Relaxed crystal structures

Ca5CuO6 (C2/m), relaxed in r2SCAN+U+rVV10:
{"group": "C2/m", "cell": {"a": 5.698, "b": 10.065, "c": 5.688, "beta": 107.82}, "sites": [["Ca", "2a", 0, 0, 0], ["Ca", "4g", 0, 0.3359, 0], ["Ca", "4h", 0, 0.1696, 0.5], ["Cu", "2d", 0, 0.5, 0.5], ["O", "4i", 0.2737, 0, 0.7235], ["O", "8j", 0.2442, 0.1657, 0.2439]]}

CuAs2O4 (P42/mbc), relaxed in r2SCAN+U:
{"group": "P4_2/mbc", "cell": {"a": 8.648, "c": 5.553}, "sites": [["Cu", "4d", 0, 0.5, 0.25], ["As", "8h", 0.2022, 0.1598, 0], ["O", "8g", 0.7031, 0.2031, 0.25], ["O", "8h", 0.0969, 0.6235, 0]]}

CuGeO3 (P-62m), relaxed in r2SCAN+U+rVV10:
{"group": "P-62m", "cell": {"a": 9.026, "c": 2.95}, "sites": [["Cu", "3f", 0.2709, 0, 0], ["Ge", "3g", 0.6383, 0, 0.5], ["O", "3f", 0.5295, 0, 0], ["O", "6k", 0.3459, 0.1614, 0.5]]}

CuSiO3 (P63/m), relaxed in r2SCAN+U+rVV10:
{"group": "P6_3/m", "cell": {"a": 12.669, "c": 2.832}, "sites": [["Cu", "6h", 0.4695, 0.8757, 0.25], ["Si", "6h", 0.618, 0.7601, 0.75], ["O", "6h", 0.6939, 0.7936, 0.25], ["O", "6h", 0.3879, 0.914, 0.75], ["O", "6h", 0.5378, 0.8274, 0.75]]}

CuSiO3 (P4/mbm), relaxed in r2SCAN+U+rVV10:
{"group": "P4/mbm", "cell": {"a": 9.797, "c": 2.827}, "sites": [["Cu", "4g", 0.1087, 0.6087, 0], ["Si", "4h", 0.3385, 0.8385, 0.5], ["O", "4g", 0.2753, 0.7753, 0], ["O", "8j", 0.1925, 0.5013, 0.5]]}

CuSiO3 (C2/m), relaxed in r2SCAN+U+rVV10:
{"group": "C2/m", "cell": {"a": 30.757, "b": 2.833, "c": 12.804, "beta": 95.69}, "sites": [["Cu", "4i", 0.048, 0, -0.0049], ["Cu", "4i", 0.6232, 0, 0.1425], ["Cu", "4i", 0.7124, 0, 0.4245], ["Cu", "4i", 0.7308, 0, 0.0991], ["Si", "4i", 0.4914, 0, 0.8203], ["Si", "4i", 0.1575, 0, 0.9465], ["Si", "4i", 0.1231, 0, 0.3677], ["Si", "4i", 0.2826, 0, 0.3004], ["O", "4i", 0.5482, 0, 0.1019], ["O", "4i", 0.5382, 0, 0.893], ["O", "4i", -0.0125, 0, 0.7552], ["O", "4i", 0.651, 0, 0.8821], ["O", "4i", 0.5991, 0, 0.3924], ["O", "4i", 0.8097, 0, 0.3029], ["O", "4i", 0.1229, 0, 0.0355], ["O", "4i", 0.1288, 0, 0.2421], ["O", "4i", 0.2074, 0, 0.0045], ["O", "4i", 0.1709, 0, 0.4343], ["O", "4i", 0.2494, 0, 0.1928], ["O", "4i", 0.2545, 0, 0.402]]}
